Relaxed structures from a DFT study of Al on Ge's site at the extrinsic stacking fault on (111) in Ge (Fd-3m)

They can include metastable forms, forms that only their symmetry keeps from distorting, and reference structures, such as a clean host or a free molecule. Many lattices were held, and may come from another functional. Learned potentials proposed many of the starting structures, and made any amorphous part.

A periodic cell with the fault and a point defect at one site (1 Al and 167 Ge atoms), relaxed in r2SCAN:
168
Lattice="12.0491 -6.9566 0 0 13.9131 0 0 0 22.9983" pbc="T T T"
Ge 10.041 -3.478 2.435
Ge 0.002 0 2.438
Ge 4.017 0.003 2.44
Ge 8.033 -0.001 2.438
Ge 2.012 3.476 2.44
Ge 6.023 3.476 2.441
Ge 10.043 3.479 2.435
Ge 0 6.956 2.435
Ge 4.017 6.955 2.438
Ge 8.035 6.956 2.435
Ge 2.009 10.433 2.435
Ge 6.025 10.433 2.435
Ge 8.033 -4.638 3.258
Ge 6.025 -1.163 3.256
Ge 10.041 -1.16 3.26
Ge -0.001 2.32 3.257
Ge 4.018 2.318 3.276
Ge 8.036 2.32 3.257
Ge 2.006 5.797 3.257
Ge 6.028 5.797 3.257
Ge 10.043 5.797 3.26
Ge 0.001 9.274 3.258
Ge 4.017 9.274 3.26
Ge 2.01 12.75 3.256
Ge 8.033 -4.639 5.715
Ge 2.008 -1.159 5.71
Ge 6.026 -1.159 5.71
Ge 10.044 -1.162 5.718
Ge 0.001 2.317 5.71
Ge 4.017 2.318 5.735
Ge 8.033 2.317 5.71
Ge 2.01 5.797 5.71
Ge 6.024 5.797 5.71
Ge 10.039 5.795 5.717
Ge 0.001 9.275 5.715
Ge 4.017 9.277 5.717
Ge 10.041 -5.797 6.541
Ge 4.017 -2.316 6.543
Ge 8.033 -2.32 6.542
Ge 1.995 1.151 6.548
Ge 6.039 1.151 6.549
Ge 10.042 1.159 6.542
Ge 0.004 4.635 6.543
Ge 8.03 4.635 6.543
Ge 4.017 4.653 6.549
Ge 2.008 8.115 6.542
Ge 6.025 8.116 6.542
Ge 0.001 11.593 6.542
Ge 4.017 -2.306 9.023
Ge 8.039 -2.328 9.021
Ge 2.01 1.16 9.015
Ge 6.023 1.16 9.015
Ge 10.052 1.158 9.021
Ge 0.012 4.631 9.024
Ge 4.017 4.635 9.015
Ge 8.022 4.631 9.023
Ge 12.043 4.629 9.021
Ge 2.004 8.125 9.021
Ge 6.029 8.125 9.021
Ge 10.031 8.114 9.02
Ge 8.033 -4.639 9.841
Ge 6.043 -1.151 9.828
Ge 10.048 -1.164 9.837
Ge -0.001 2.299 9.829
Al 4.016 2.318 9.834
Ge 8.035 2.299 9.828
Ge 2.025 5.808 9.829
Ge 6.009 5.808 9.828
Ge 10.034 5.793 9.837
Ge 0 9.275 9.841
Ge 4.016 9.283 9.837
Ge 1.991 12.762 9.828
Ge 8.033 -4.638 12.293
Ge 2.016 -1.153 12.286
Ge 6.017 -1.153 12.286
Ge 10.041 -1.16 12.291
Ge 0.011 2.322 12.286
Ge 4.017 2.318 12.281
Ge 8.022 2.322 12.286
Ge 2.011 5.786 12.286
Ge 6.023 5.786 12.286
Ge 10.041 5.797 12.291
Ge 0 9.275 12.294
Ge 4.017 9.275 12.291
Ge 6.025 -3.472 13.112
Ge 10.047 -3.482 13.113
Ge 0.003 0.001 13.112
Ge 4.016 0.018 13.132
Ge 8.03 0.001 13.112
Ge 2.025 3.468 13.132
Ge 6.009 3.469 13.132
Ge 10.035 3.475 13.113
Ge 0.006 6.953 13.113
Ge 4.017 6.952 13.112
Ge 8.027 6.953 13.113
Ge 2.009 10.441 13.112
Ge 6.025 -3.478 15.591
Ge 10.042 -3.479 15.592
Ge 0.001 0 15.591
Ge 4.017 -0.009 15.601
Ge 8.032 0 15.591
Ge 2.002 3.482 15.601
Ge 6.032 3.482 15.602
Ge 10.04 3.477 15.592
Ge 0.001 6.955 15.591
Ge 4.017 6.955 15.591
Ge 8.032 6.956 15.592
Ge 2.009 10.435 15.591
Ge 8.033 -4.638 16.417
Ge 6.027 -1.161 16.424
Ge 10.041 -1.16 16.418
Ge -0.001 2.317 16.425
Ge 4.017 2.318 16.417
Ge 8.035 2.317 16.425
Ge 2.009 5.798 16.425
Ge 6.025 5.799 16.425
Ge 10.042 5.797 16.418
Ge 0 9.275 16.417
Ge 4.017 9.274 16.418
Ge 2.007 12.752 16.425
Ge 8.033 -4.638 18.875
Ge 6.027 -1.161 18.879
Ge 10.042 -1.161 18.875
Ge -0.001 2.316 18.879
Ge 4.017 2.318 18.873
Ge 8.035 2.316 18.879
Ge 2.01 5.799 18.879
Ge 6.024 5.798 18.879
Ge 10.041 5.796 18.875
Ge 0.001 9.275 18.875
Ge 4.017 9.276 18.875
Ge 2.006 12.753 18.879
Ge 4.017 -2.319 19.698
Ge 8.035 -2.32 19.699
Ge 2.01 1.159 19.699
Ge 6.024 1.159 19.699
Ge 10.043 1.158 19.699
Ge 0.001 4.637 19.699
Ge 4.017 4.636 19.7
Ge 8.033 4.637 19.699
Ge 2.009 8.117 19.699
Ge 6.025 8.117 19.699
Ge 10.04 8.115 19.699
Ge -0.001 11.593 19.699
Ge 10.042 -5.798 22.155
Ge 4.017 -2.319 22.156
Ge 8.034 -2.32 22.155
Ge 2.01 1.159 22.157
Ge 6.025 1.159 22.157
Ge 10.042 1.158 22.155
Ge 0.002 4.636 22.156
Ge 4.017 4.636 22.157
Ge 8.033 4.637 22.156
Ge 2.009 8.115 22.156
Ge 6.026 8.115 22.155
Ge 0.001 11.593 22.155
Ge 6.025 -3.48 22.977
Ge 10.041 -3.479 22.977
Ge 0.001 -0.001 22.979
Ge 4.017 0 22.981
Ge 8.034 -0.001 22.978
Ge 2.01 3.477 22.981
Ge 6.025 3.477 22.981
Ge 10.042 3.478 22.977
Ge 0 6.956 22.977
Ge 4.017 6.956 22.979
Ge 8.034 6.956 22.977
Ge 2.009 10.433 22.977

A periodic cell with the fault and a point defect at one site (1 Al and 167 Ge atoms), relaxed in r2SCAN:
168
Lattice="12.0491 -6.9566 0 0 13.9131 0 0 0 22.9983" pbc="T T T"
Ge 6.023 -3.476 2.442
Ge 10.036 -3.476 2.428
Ge 0.002 0.001 2.435
Ge 4.015 0.001 2.435
Ge 8.03 0 2.442
Ge 2.009 3.476 2.435
Ge 6.03 3.481 2.428
Ge 10.043 3.48 2.442
Ge 0.001 6.954 2.442
Ge 4.016 6.954 2.442
Ge 8.036 6.957 2.441
Ge 2.009 10.429 2.428
Ge 12.04 -4.633 3.247
Ge 4.026 2.324 3.248
Ge 2.009 12.743 3.247
Ge 8.032 -4.636 3.26
Ge 6.021 -1.158 3.266
Ge 10.039 -1.16 3.26
Ge 8.034 2.321 3.26
Ge 2.008 5.792 3.266
Ge 6.027 5.796 3.26
Ge 10.045 5.799 3.266
Ge 0.002 9.273 3.26
Ge 4.015 9.273 3.26
Ge 8.038 -4.639 5.718
Ge 6.019 -1.157 5.725
Ge 10.044 -1.164 5.718
Ge 2.008 -1.143 5.695
Ge 0.015 2.31 5.695
Ge 4.002 2.31 5.695
Ge 8.029 2.317 5.718
Ge 2.008 5.79 5.725
Ge 6.021 5.793 5.718
Ge 10.047 5.8 5.725
Ge 0.002 9.28 5.718
Ge 4.015 9.28 5.718
Ge 10.051 -5.79 6.546
Ge 8.031 -2.318 6.542
Ge 12.048 -2.332 6.547
Ge 2.009 1.159 6.54
Ge 6.015 1.167 6.546
Ge 10.041 1.159 6.54
Ge 4.019 4.625 6.546
Ge 8.035 4.639 6.542
Ge 2.008 8.113 6.542
Ge 6.025 8.116 6.54
Ge 0.012 11.599 6.546
Ge 4.005 11.598 6.547
Ge 10.04 -5.777 9.029
Ge 8.026 -2.316 9.021
Ge 12.031 -2.328 9.029
Al 2.008 1.16 9.007
Ge 6.026 1.179 9.029
Ge 10.042 1.159 9.019
Ge 4.035 4.628 9.029
Ge 8.039 4.641 9.02
Ge 2.008 8.108 9.02
Ge 6.025 8.115 9.019
Ge 0.018 11.583 9.029
Ge 3.999 11.582 9.029
Ge 2.009 -1.152 9.839
Ge 6.014 -1.154 9.832
Ge 10.035 -1.153 9.838
Ge 0.006 2.315 9.84
Ge 4.011 2.315 9.839
Ge 8.043 2.32 9.838
Ge 12.047 2.309 9.838
Ge 2.009 5.784 9.832
Ge 6.031 5.804 9.838
Ge 10.052 5.803 9.832
Ge 4.02 9.265 9.838
Ge 8.024 9.277 9.838
Ge 8.032 -4.635 12.292
Ge 12.032 -4.628 12.281
Ge 6.02 -1.157 12.287
Ge 10.038 -1.161 12.292
Ge 4.035 2.328 12.281
Ge 8.034 2.322 12.292
Ge 2.009 5.79 12.287
Ge 6.029 5.796 12.292
Ge 10.047 5.799 12.287
Ge 0.003 9.272 12.292
Ge 4.015 9.272 12.292
Ge 2.009 12.733 12.281
Ge 6.022 -3.478 13.114
Ge 10.037 -3.476 13.13
Ge 0.009 0.004 13.108
Ge 4.008 0.004 13.107
Ge 8.03 0.001 13.115
Ge 2.009 3.468 13.107
Ge 6.03 3.48 13.13
Ge 10.044 3.479 13.115
Ge 0 6.952 13.114
Ge 4.017 6.952 13.115
Ge 8.036 6.958 13.115
Ge 2.009 10.429 13.13
Ge 6.023 -3.478 15.593
Ge 10.035 -3.476 15.603
Ge 0.002 0 15.585
Ge 4.016 0 15.585
Ge 8.032 0.001 15.593
Ge 2.009 3.477 15.585
Ge 6.031 3.481 15.603
Ge 10.044 3.478 15.593
Ge 0 6.953 15.592
Ge 4.018 6.954 15.593
Ge 8.035 6.957 15.593
Ge 2.009 10.427 15.603
Ge 2.009 -1.161 16.417
Ge 6.022 -1.158 16.417
Ge 10.04 -1.157 16.424
Ge 0 2.318 16.417
Ge 4.017 2.318 16.417
Ge 8.037 2.318 16.424
Ge 2.009 5.793 16.417
Ge 6.027 5.8 16.424
Ge 10.045 5.798 16.418
Ge -0.001 9.271 16.424
Ge 4.019 9.271 16.424
Ge 8.03 9.275 16.424
Ge 2.009 -1.16 18.874
Ge 6.023 -1.159 18.873
Ge 10.041 -1.158 18.879
Ge 0.001 2.318 18.874
Ge 4.017 2.318 18.874
Ge 8.036 2.318 18.88
Ge 2.009 5.795 18.873
Ge 6.026 5.799 18.88
Ge 10.043 5.797 18.873
Ge -0.001 9.273 18.879
Ge 4.019 9.273 18.879
Ge 8.031 9.274 18.879
Ge 10.041 -5.797 19.697
Ge 4.017 -2.32 19.697
Ge 8.03 -2.318 19.696
Ge 2.009 1.159 19.698
Ge 6.025 1.159 19.697
Ge 10.042 1.159 19.706
Ge 0 4.637 19.697
Ge 4.017 4.637 19.697
Ge 8.036 4.639 19.697
Ge 2.009 8.112 19.696
Ge 6.025 8.115 19.706
Ge 0.001 11.593 19.697
Ge 10.041 -5.797 22.154
Ge 4.016 -2.32 22.154
Ge 8.029 -2.317 22.153
Ge 2.009 1.159 22.155
Ge 6.025 1.16 22.154
Ge 10.041 1.159 22.163
Ge 0 4.637 22.154
Ge 4.018 4.637 22.154
Ge 8.037 4.64 22.153
Ge 2.009 8.111 22.153
Ge 6.025 8.116 22.163
Ge 0.001 11.593 22.154
Ge 6.024 -3.477 22.982
Ge 10.036 -3.476 22.971
Ge -0.001 -0.001 22.977
Ge 4.018 -0.001 22.977
Ge 8.032 0 22.982
Ge 2.009 3.479 22.977
Ge 6.03 3.481 22.972
Ge 10.043 3.479 22.982
Ge 0.001 6.954 22.982
Ge 4.016 6.954 22.982
Ge 8.035 6.956 22.981
Ge 2.009 10.429 22.972

A periodic cell with the fault and a point defect at one site (1 Al and 167 Ge atoms), relaxed in r2SCAN:
168
Lattice="12.0491 -6.9566 0 0 13.9131 0 0 0 22.9983" pbc="T T T"
Ge 6.023 -3.476 2.441
Ge 10.037 -3.476 2.425
Ge 0.009 0.005 2.447
Ge 4.008 0.004 2.446
Ge 8.03 0 2.441
Ge 2.008 3.468 2.446
Ge 6.029 3.48 2.425
Ge 10.044 3.48 2.441
Ge 0.001 6.953 2.441
Ge 4.016 6.953 2.441
Ge 8.036 6.957 2.441
Ge 2.009 10.43 2.425
Ge 8.032 -4.635 3.258
Ge 12.032 -4.628 3.268
Ge 6.019 -1.157 3.264
Ge 10.038 -1.16 3.258
Ge 4.034 2.328 3.268
Ge 8.034 2.322 3.258
Ge 2.008 5.79 3.264
Ge 6.028 5.796 3.258
Ge 10.047 5.8 3.264
Ge 0.003 9.273 3.258
Ge 4.015 9.272 3.258
Ge 2.008 12.733 3.268
Ge 2.009 -1.152 5.714
Ge 6.015 -1.154 5.723
Ge 10.036 -1.152 5.717
Ge 0.008 2.315 5.715
Ge 4.011 2.315 5.714
Ge 8.044 2.32 5.716
Ge 12.047 2.31 5.717
Ge 2.009 5.784 5.723
Ge 6.031 5.804 5.716
Ge 10.052 5.803 5.723
Ge 4.021 9.266 5.716
Ge 8.024 9.277 5.717
Ge 10.041 -5.777 6.524
Ge 8.028 -2.316 6.534
Ge 12.032 -2.328 6.525
Al 2.01 1.159 6.545
Ge 6.027 1.18 6.525
Ge 10.042 1.159 6.537
Ge 4.035 4.628 6.525
Ge 8.039 4.64 6.534
Ge 2.009 8.109 6.534
Ge 6.025 8.115 6.537
Ge 0.018 11.583 6.525
Ge 4 11.582 6.524
Ge 10.051 -5.79 9.008
Ge 8.031 -2.318 9.013
Ge 2.008 1.159 9.012
Ge 6.015 1.166 9.008
Ge 10.042 1.159 9.015
Ge -0.001 4.625 9.008
Ge 4.018 4.625 9.008
Ge 8.035 4.638 9.013
Ge 2.009 8.114 9.013
Ge 6.025 8.116 9.015
Ge 0.012 11.599 9.008
Ge 4.005 11.599 9.007
Ge 8.038 -4.64 9.836
Ge 6.02 -1.157 9.83
Ge 10.045 -1.164 9.836
Ge 8.029 2.316 9.836
Ge 2.009 5.791 9.83
Ge 6.021 5.793 9.836
Ge 10.046 5.799 9.829
Ge 0.002 9.28 9.836
Ge 4.016 9.28 9.836
Ge 2.009 -1.142 9.857
Ge 0.015 2.31 9.857
Ge 4.002 2.31 9.857
Ge 8.034 -4.636 12.29
Ge 12.04 -4.633 12.301
Ge 6.022 -1.158 12.285
Ge 10.04 -1.161 12.29
Ge 4.027 2.324 12.3
Ge 8.033 2.321 12.29
Ge 2.009 5.793 12.285
Ge 6.027 5.796 12.29
Ge 10.045 5.798 12.285
Ge 0.002 9.274 12.289
Ge 4.015 9.274 12.289
Ge 2.009 12.742 12.301
Ge 6.024 -3.478 13.113
Ge 10.037 -3.476 13.127
Ge 0.002 0.001 13.117
Ge 4.015 0.001 13.117
Ge 8.032 0 13.113
Ge 2.009 3.476 13.117
Ge 6.03 3.481 13.128
Ge 10.043 3.479 13.113
Ge 0.001 6.954 13.113
Ge 4.017 6.955 13.113
Ge 8.035 6.957 13.113
Ge 2.009 10.429 13.128
Ge 6.025 -3.479 15.592
Ge 10.038 -3.477 15.602
Ge 0 -0.001 15.593
Ge 4.018 -0.001 15.594
Ge 8.033 0 15.592
Ge 2.009 3.479 15.594
Ge 6.029 3.48 15.602
Ge 10.042 3.478 15.592
Ge 0.001 6.956 15.591
Ge 4.017 6.956 15.592
Ge 8.034 6.956 15.592
Ge 2.009 10.43 15.602
Ge 2.009 -1.16 16.421
Ge 6.025 -1.16 16.419
Ge 10.041 -1.157 16.423
Ge 0.001 2.319 16.421
Ge 4.017 2.318 16.422
Ge 8.036 2.318 16.423
Ge 12.048 2.317 16.423
Ge 2.009 5.796 16.42
Ge 6.025 5.799 16.423
Ge 10.042 5.797 16.42
Ge 4.019 9.274 16.423
Ge 8.031 9.274 16.423
Ge 2.008 -1.159 18.878
Ge 6.024 -1.16 18.874
Ge 10.042 -1.158 18.879
Ge 0.001 2.318 18.878
Ge 4.017 2.318 18.878
Ge 8.034 2.318 18.88
Ge 2.008 5.796 18.875
Ge 6.025 5.798 18.879
Ge 10.042 5.797 18.875
Ge -0.001 9.274 18.879
Ge 4.019 9.275 18.88
Ge 8.032 9.274 18.879
Ge 10.042 -5.798 19.7
Ge 4.017 -2.318 19.7
Ge 8.031 -2.318 19.696
Ge 2.009 1.159 19.703
Ge 6.025 1.158 19.7
Ge 10.042 1.159 19.705
Ge 0.001 4.637 19.7
Ge 4.016 4.637 19.699
Ge 8.035 4.638 19.697
Ge 2.009 8.113 19.696
Ge 6.025 8.115 19.705
Ge 0 11.595 19.699
Ge 10.043 -5.797 22.157
Ge 4.015 -2.318 22.157
Ge 8.028 -2.317 22.152
Ge 2.009 1.159 22.161
Ge 6.023 1.159 22.157
Ge 10.041 1.159 22.162
Ge 0.001 4.636 22.157
Ge 4.016 4.636 22.157
Ge 8.038 4.64 22.152
Ge 2.009 8.111 22.152
Ge 6.025 8.116 22.162
Ge 0.001 11.595 22.157
Ge 6.023 -3.477 22.981
Ge 10.035 -3.475 22.971
Ge 0.001 0 22.987
Ge 4.016 0 22.987
Ge 8.031 0 22.981
Ge 2.009 3.478 22.987
Ge 6.031 3.481 22.971
Ge 10.043 3.479 22.981
Ge 0.001 6.954 22.981
Ge 4.016 6.954 22.981
Ge 8.035 6.957 22.981
Ge 2.008 10.428 22.971

A periodic cell with the fault and a point defect at one site (1 Al and 167 Ge atoms), relaxed in r2SCAN:
168
Lattice="12.0491 -6.9566 0 0 13.9131 0 0 0 22.9983" pbc="T T T"
Ge 6.024 -3.472 2.441
Ge 10.047 -3.481 2.441
Ge 0.004 0.002 2.444
Ge 4.017 0.018 2.423
Ge 8.029 0.002 2.444
Ge 2.024 3.469 2.423
Ge 6.01 3.469 2.423
Ge 10.036 3.476 2.441
Ge 0.005 6.953 2.441
Ge 4.017 6.953 2.444
Ge 8.029 6.952 2.441
Ge 2.01 10.441 2.441
Ge 8.033 -4.638 3.255
Ge 2.017 -1.153 3.265
Ge 6.016 -1.153 3.264
Ge 10.041 -1.159 3.259
Ge 0.01 2.322 3.264
Ge 4.017 2.319 3.268
Ge 8.024 2.323 3.264
Ge 2.01 5.787 3.264
Ge 6.024 5.787 3.265
Ge 10.042 5.797 3.26
Ge 0.001 9.275 3.255
Ge 4.017 9.275 3.26
Ge 8.033 -4.637 5.712
Ge 1.99 -1.15 5.727
Ge 6.043 -1.15 5.726
Ge 10.048 -1.164 5.718
Ge -0.001 2.299 5.726
Al 4.018 2.319 5.719
Ge 8.035 2.299 5.726
Ge 2.026 5.809 5.726
Ge 6.008 5.809 5.727
Ge 10.035 5.793 5.719
Ge 0 9.276 5.712
Ge 4.017 9.283 5.719
Ge 4.017 -2.305 6.53
Ge 8.039 -2.327 6.533
Ge 2.011 1.162 6.538
Ge 6.023 1.162 6.539
Ge 10.052 1.158 6.533
Ge 0.012 4.632 6.53
Ge 4.017 4.634 6.538
Ge 8.021 4.631 6.53
Ge 12.044 4.629 6.533
Ge 2.004 8.126 6.533
Ge 6.03 8.126 6.533
Ge 10.031 8.115 6.533
Ge 10.041 -5.796 9.012
Ge 4.016 -2.315 9.011
Ge 8.032 -2.32 9.012
Ge 1.994 1.152 9.005
Ge 6.038 1.152 9.006
Ge 10.042 1.16 9.012
Ge 0.003 4.637 9.01
Ge 8.03 4.636 9.011
Ge 4.016 4.654 9.005
Ge 2.008 8.116 9.012
Ge 6.025 8.116 9.012
Ge 0.001 11.594 9.012
Ge 8.033 -4.638 9.839
Ge 2.008 -1.158 9.844
Ge 6.025 -1.158 9.843
Ge 10.043 -1.161 9.835
Ge 0.001 2.319 9.843
Ge 4.016 2.32 9.819
Ge 8.033 2.318 9.843
Ge 2.009 5.797 9.843
Ge 6.024 5.797 9.844
Ge 10.039 5.796 9.836
Ge 0.001 9.276 9.839
Ge 4.016 9.278 9.836
Ge 8.033 -4.638 12.291
Ge 12.047 -4.634 12.293
Ge 6.024 -1.163 12.293
Ge 10.041 -1.159 12.289
Ge 4.017 2.319 12.274
Ge 8.036 2.322 12.293
Ge 2.005 5.798 12.292
Ge 6.029 5.798 12.293
Ge 10.042 5.798 12.289
Ge 0 9.276 12.291
Ge 4.016 9.275 12.289
Ge 2.01 12.751 12.293
Ge 10.039 -3.477 13.119
Ge 0.001 0.001 13.114
Ge 4.017 0.003 13.115
Ge 8.032 0.001 13.114
Ge 12.048 0.001 13.119
Ge 2.012 3.477 13.114
Ge 6.023 3.476 13.114
Ge 10.043 3.48 13.119
Ge 4.017 6.955 13.114
Ge 8.035 6.958 13.12
Ge 2.009 10.433 13.119
Ge 6.024 10.433 13.119
Ge 6.025 -3.48 15.596
Ge 10.04 -3.478 15.596
Ge 0.001 0 15.591
Ge 4.017 0 15.593
Ge 8.033 0 15.591
Ge 2.009 3.478 15.592
Ge 6.025 3.478 15.592
Ge 10.043 3.479 15.596
Ge 0 6.957 15.595
Ge 4.017 6.956 15.591
Ge 8.035 6.957 15.597
Ge 2.009 10.433 15.596
Ge 8.033 -4.638 16.424
Ge 2.009 -1.159 16.42
Ge 6.026 -1.159 16.42
Ge 10.04 -1.159 16.42
Ge 0.001 2.319 16.419
Ge 4.017 2.319 16.422
Ge 8.033 2.318 16.42
Ge 2.009 5.797 16.419
Ge 6.025 5.797 16.42
Ge 10.044 5.798 16.421
Ge 0.001 9.275 16.424
Ge 4.017 9.273 16.421
Ge 8.033 -4.638 18.881
Ge 2.008 -1.16 18.876
Ge 6.025 -1.16 18.877
Ge 10.039 -1.158 18.875
Ge 0 2.318 18.876
Ge 4.017 2.319 18.878
Ge 8.033 2.319 18.876
Ge 2.009 5.797 18.876
Ge 6.025 5.797 18.876
Ge 10.044 5.798 18.876
Ge 0.001 9.275 18.88
Ge 4.017 9.272 18.876
Ge 10.042 -5.797 19.702
Ge 8.033 -2.318 19.702
Ge 12.047 -2.318 19.692
Ge 2.008 1.159 19.7
Ge 6.026 1.159 19.7
Ge 10.041 1.159 19.701
Ge 4.017 4.638 19.7
Ge 8.036 4.639 19.693
Ge 2.009 8.115 19.701
Ge 6.025 8.115 19.702
Ge 0.001 11.594 19.702
Ge 4.017 11.591 19.693
Ge 12.045 -2.317 22.147
Ge 8.038 4.64 22.148
Ge 4.017 11.59 22.148
Ge 10.042 -5.797 22.16
Ge 8.032 -2.318 22.16
Ge 2.01 1.16 22.157
Ge 6.024 1.16 22.157
Ge 10.04 1.16 22.159
Ge 4.017 4.636 22.157
Ge 2.009 8.115 22.159
Ge 6.025 8.114 22.16
Ge 0.002 11.595 22.16
Ge 10.042 -3.477 22.98
Ge 0.002 0.001 22.984
Ge 4.017 -0.011 22.972
Ge 8.032 0.001 22.983
Ge 1.999 3.483 22.972
Ge 6.034 3.484 22.972
Ge 10.041 3.479 22.98
Ge 0 6.955 22.98
Ge 4.017 6.955 22.984
Ge 8.034 6.955 22.981
Ge 2.01 10.434 22.981
Ge 6.023 10.434 22.981

A periodic cell with the fault and a point defect at one site (1 Al and 167 Ge atoms), relaxed in r2SCAN:
168
Lattice="12.0491 -6.9566 0 0 13.9131 0 0 0 22.9983" pbc="T T T"
Ge 6.032 -3.482 2.44
Ge 10.059 -3.468 2.45
Al 0.002 -0.001 2.436
Ge 8.033 -0.001 2.438
Ge 6.019 3.474 2.441
Ge 0.001 6.964 2.44
Ge 4.017 6.957 2.438
Ge 4.018 -0.02 2.45
Ge 1.992 3.488 2.451
Ge 10.024 3.487 2.451
Ge 8.033 6.937 2.45
Ge 2.026 10.444 2.45
Ge 8.044 -4.644 3.248
Ge 4.007 2.313 3.248
Ge 0.001 9.287 3.248
Ge 2.003 -1.156 3.255
Ge 6.034 -1.162 3.252
Ge 10.039 -1.151 3.251
Ge 0.001 2.311 3.254
Ge 8.028 2.311 3.252
Ge 2.013 5.806 3.252
Ge 6.016 5.795 3.251
Ge 10.048 5.801 3.254
Ge 4.023 9.269 3.252
Ge 8.038 -4.641 5.707
Ge 2.026 -1.169 5.702
Ge 6.026 -1.162 5.711
Ge 10.045 -1.158 5.71
Ge 0.001 2.338 5.701
Ge 4.012 2.315 5.707
Ge 8.032 2.32 5.71
Ge 2.007 5.798 5.71
Ge 6.026 5.794 5.71
Ge 10.025 5.787 5.701
Ge 0.002 9.281 5.707
Ge 4.02 9.276 5.71
Ge 10.049 -5.802 6.528
Ge 4.022 -2.322 6.549
Ge 8.036 -2.32 6.534
Ge 2.001 1.155 6.528
Ge 6.024 1.158 6.534
Ge 10.043 1.161 6.534
Ge 0.001 4.642 6.55
Ge 4.016 4.636 6.534
Ge 8.03 4.635 6.55
Ge 2.009 8.118 6.534
Ge 6.028 8.114 6.534
Ge 0.001 11.603 6.528
Ge 10.042 -5.797 9.006
Ge 4.023 -2.322 9.022
Ge 8.034 -2.32 9.012
Ge 2.009 1.159 9.007
Ge 6.026 1.159 9.012
Ge 10.043 1.16 9.012
Ge 0.001 4.643 9.022
Ge 4.017 4.636 9.012
Ge 8.029 4.635 9.022
Ge 2.009 8.116 9.012
Ge 6.026 8.115 9.012
Ge 0.001 11.594 9.006
Ge 8.035 -4.639 9.838
Ge 2.01 -1.16 9.838
Ge 6.028 -1.159 9.843
Ge 10.04 -1.158 9.842
Ge 0.001 2.318 9.837
Ge 4.016 2.317 9.839
Ge 8.034 2.316 9.843
Ge 2.012 5.798 9.842
Ge 6.023 5.798 9.842
Ge 10.042 5.797 9.837
Ge 0.002 9.277 9.838
Ge 4.018 9.272 9.842
Ge 8.033 -4.638 12.291
Ge 2.009 -1.159 12.29
Ge 6.027 -1.158 12.293
Ge 10.04 -1.159 12.293
Ge 0.001 2.318 12.289
Ge 4.018 2.319 12.291
Ge 8.035 2.317 12.293
Ge 2.011 5.797 12.293
Ge 6.024 5.798 12.293
Ge 10.042 5.797 12.29
Ge 0.001 9.275 12.291
Ge 4.017 9.273 12.293
Ge 6.024 -3.478 13.116
Ge 10.042 -3.479 13.117
Ge 0.001 0 13.119
Ge 4.017 0 13.118
Ge 8.034 0 13.124
Ge 2.009 3.478 13.117
Ge 6.027 3.479 13.115
Ge 10.042 3.478 13.117
Ge 0.001 6.955 13.115
Ge 4.017 6.956 13.123
Ge 8.034 6.956 13.117
Ge 2.009 10.435 13.118
Ge 6.023 -3.477 15.592
Ge 10.041 -3.479 15.595
Ge 0.001 0 15.597
Ge 4.017 0 15.595
Ge 8.033 0 15.6
Ge 2.009 3.478 15.595
Ge 6.027 3.479 15.592
Ge 10.041 3.478 15.595
Ge 0 6.954 15.592
Ge 4.017 6.956 15.6
Ge 8.033 6.956 15.595
Ge 2.009 10.434 15.595
Ge 8.03 -4.636 16.417
Ge 2.01 -1.16 16.424
Ge 6.024 -1.16 16.425
Ge 10.042 -1.161 16.425
Ge 0.001 2.32 16.424
Ge 4.021 2.321 16.417
Ge 8.034 2.319 16.425
Ge 2.008 5.796 16.424
Ge 6.026 5.797 16.424
Ge 10.041 5.796 16.424
Ge 0.001 9.271 16.417
Ge 4.017 9.276 16.425
Ge 8.029 -4.636 18.871
Ge 2.007 -1.158 18.88
Ge 6.023 -1.16 18.883
Ge 10.042 -1.161 18.882
Ge 0 2.317 18.88
Ge 4.021 2.322 18.87
Ge 8.034 2.32 18.882
Ge 2.008 5.796 18.882
Ge 6.026 5.797 18.882
Ge 10.043 5.798 18.88
Ge 0 9.27 18.87
Ge 4.016 9.277 18.882
Ge 10.032 -5.792 19.694
Ge 4.014 -2.318 19.706
Ge 8.032 -2.32 19.702
Ge 2.018 1.165 19.693
Ge 6.024 1.16 19.702
Ge 10.042 1.159 19.702
Ge 0 4.636 19.705
Ge 4.017 4.637 19.702
Ge 8.035 4.638 19.705
Ge 2.007 8.116 19.702
Ge 6.025 8.117 19.702
Ge 0 11.583 19.693
Ge 10.056 -5.806 22.143
Ge 1.994 1.151 22.143
Ge 0 11.611 22.143
Ge 4.013 -2.316 22.165
Ge 8.038 -2.323 22.161
Ge 6.02 1.156 22.161
Ge 10.042 1.165 22.161
Ge 0.001 4.633 22.164
Ge 4.012 4.634 22.161
Ge 8.037 4.639 22.164
Ge 2.008 8.122 22.161
Ge 6.031 8.113 22.161
Ge 6.024 -3.478 22.979
Ge 10.043 -3.488 22.985
Ge 0.001 0 22.984
Ge 4.007 0.005 22.986
Ge 8.033 0 22.978
Ge 2.007 3.468 22.986
Ge 6.026 3.478 22.98
Ge 10.05 3.484 22.986
Ge 0.001 6.956 22.98
Ge 4.017 6.956 22.978
Ge 8.042 6.96 22.986
Ge 2 10.441 22.986
